Relaxed structures from a DFT study of an interstitial O2 molecule in amorphous InGaZnO4 (cooled at 3 K/ps)

They can include metastable forms and reference structures, such as a clean host or a free molecule. Learned potentials proposed many of the starting structures, and made any amorphous part.

A periodic cell (Ga24In24O98Zn24, charge -2), relaxed in HSE06:
170
Lattice="12.8775 0 0 0 12.8775 0 0 0 12.8775" pbc="T T T"
O 5.277 4.356 0.334
O 5.48 1.438 0.424
O 10.693 10.656 0.467
O 9.899 0.865 0.566
O 8.428 8.713 0.552
O 1.255 10.157 0.732
O 11.445 7.329 0.764
Zn 11.767 0.767 0.878
O 9.229 5.536 0.895
Zn 9.193 11.973 0.854
In 3.285 4.731 1.042
Ga 7.947 6.902 1.032
O 5.751 8.635 1.025
In 3.471 11.128 1.098
O 11.899 2.748 1.211
Zn 10.317 8.878 1.224
O 10.706 3.523 1.319
Zn 12.433 10.862 1.3
O 0.897 1.21 1.435
In 2.192 8.209 1.444
O 5.566 11.545 1.51
O 3.582 6.665 1.649
In 7.057 10.057 1.716
Ga 6.039 0.434 1.845
In 8.916 2.32 1.804
O 1.468 4.278 1.889
Ga 10.619 6.152 1.922
Zn 6.122 4.63 2.143
O 7.78 0.608 2.299
Ga 0.618 2.748 2.427
O 6.742 6.445 2.374
O 8.746 10.946 2.503
O 3.547 9.338 2.625
O 11.851 12.399 2.591
O 7.319 3.337 2.717
O 0.828 7.504 2.746
O 9.486 7.499 2.651
O 2.632 11.968 2.745
In 5.058 7.711 2.772
O 11.705 9.57 2.782
Zn 0.943 12.789 2.92
Zn 0.651 5.61 3.03
O 4.281 4.209 3.057
O 11.596 5.391 3.231
O 5.163 1.076 3.336
Ga 4.071 2.48 3.626
O 2.288 2.113 3.744
In 10.551 10.992 3.669
O 9.817 2.518 3.826
Ga 0.015 8.681 3.824
O 6.699 9.025 3.762
Zn 8.114 12.482 3.863
O 12.449 2.722 3.978
Zn 11.229 1.101 4.16
Ga 10.894 4.053 4.311
In 8.533 8.027 4.301
In 2.979 10.688 4.263
In 7.895 3.291 4.642
Zn 3.522 5.304 4.599
O 6.522 11.76 4.647
O 1.649 5.566 4.697
O 4.728 6.914 4.73
O 1.137 9.889 4.681
O 9.837 12.618 4.731
O 0.687 0.09 4.846
O 9.248 4.831 4.934
O 9.509 9.709 5.008
Ga 6.167 10.089 5.211
Ga 2.205 1.096 5.294
In 5.599 0.531 5.448
O 4.403 2.275 5.513
O 12.495 7.914 5.475
O 3.442 12.562 5.529
O 6.358 4.513 5.64
O 4.362 9.893 5.595
O 7.576 1.497 5.67
Ga 6.057 6.313 5.91
Ga 0.972 6.717 5.877
Zn 12.808 2.721 5.997
O 11.74 4.287 6
O 7.769 7.101 5.973
O 11.348 1.292 6.319
O 11.868 10.713 6.324
Zn 3.908 8.157 6.388
Ga 0.539 9.467 6.469
Ga 5.062 3.578 6.612
O 3.787 4.862 6.58
Ga 10.08 10.33 6.636
In 9.335 0.883 6.654
Zn 8.878 5.452 6.651
O 2.028 8.061 6.664
In 12.716 12.637 6.703
O 1.406 1.828 6.806
O 6.891 9.877 6.898
O 5.389 7.29 7.338
O 1.47 11.058 7.27
O 0.642 5.834 7.484
In 3.436 11.825 7.499
O 9.456 11.857 7.507
O 5.583 12.658 7.466
Ga 11.814 5.105 7.622
Zn 7.789 8.313 7.648
O 9.629 9.013 7.805
O 10.254 6.019 7.943
O 5.81 2.75 8.041
Zn 2.511 5.061 7.981
O 9.089 2.453 8.18
O 7.724 4.973 8.194
Ga 6.2 11.017 8.17
O 0.032 8.872 8.318
Zn 1.25 7.402 8.728
O 4.492 10.473 8.717
O 0.138 0.17 8.792
O 3.252 0.529 8.813
Ga 7.445 3.263 8.84
Zn 1.691 1.658 8.884
O 11.945 3.784 8.915
O 3.066 6.635 9.116
In 0.484 10.915 9.126
In 5.259 1.092 9.244
O 2.281 3.657 9.302
In 5.226 6.733 9.294
Ga 9.298 11.416 9.347
Ga 10.257 3.236 9.393
Ga 8.953 6.061 9.379
O 7.519 7.371 9.36
In 10.98 8.778 9.359
O 7.428 11.564 9.361
O 11.369 10.901 9.486
O 5.222 4.823 10.182
O 7.08 2.081 10.282
O 9.174 4.473 10.299
O 0.609 6.277 10.278
O 9.888 12.853 10.315
In 11.856 0.752 10.471
Ga 3.667 3.87 10.547
O 10.104 7.224 10.498
O 1.881 10.466 10.483
Zn 3.793 10.936 10.536
O 9.387 9.933 10.557
In 0.479 4.115 10.655
O 5.102 12.45 10.804
O 0.754 1.996 10.853
O 4.359 2.233 10.957
O 10.564 2.362 10.976
Zn 2.569 6.599 11.086
In 8.176 8.389 11.241
O 6.403 9.52 11.188
Zn 6.775 11.401 11.212
O 4.59 7.24 11.303
O 12.326 9.047 11.259
Zn 11.064 10.744 11.496
In 8.717 1.155 11.572
In 12.084 6.934 11.732
O 2.62 4.691 11.863
O 11.86 4.87 11.882
Zn 5.748 5.72 11.941
Ga 1.192 9.486 11.862
Ga 4.375 0.733 12.055
O 7.367 6.64 12.143
O 12.479 12.544 12.142
Zn 6.301 2.882 12.216
Ga 5.115 8.752 12.206
In 9.934 4.184 12.282
O 3.735 9.944 12.278
Zn 1.271 0.784 12.397
O 1.661 7.76 12.358
O 7.798 12.345 12.435
O 2.931 12.743 12.639
O 8.202 2.919 12.701
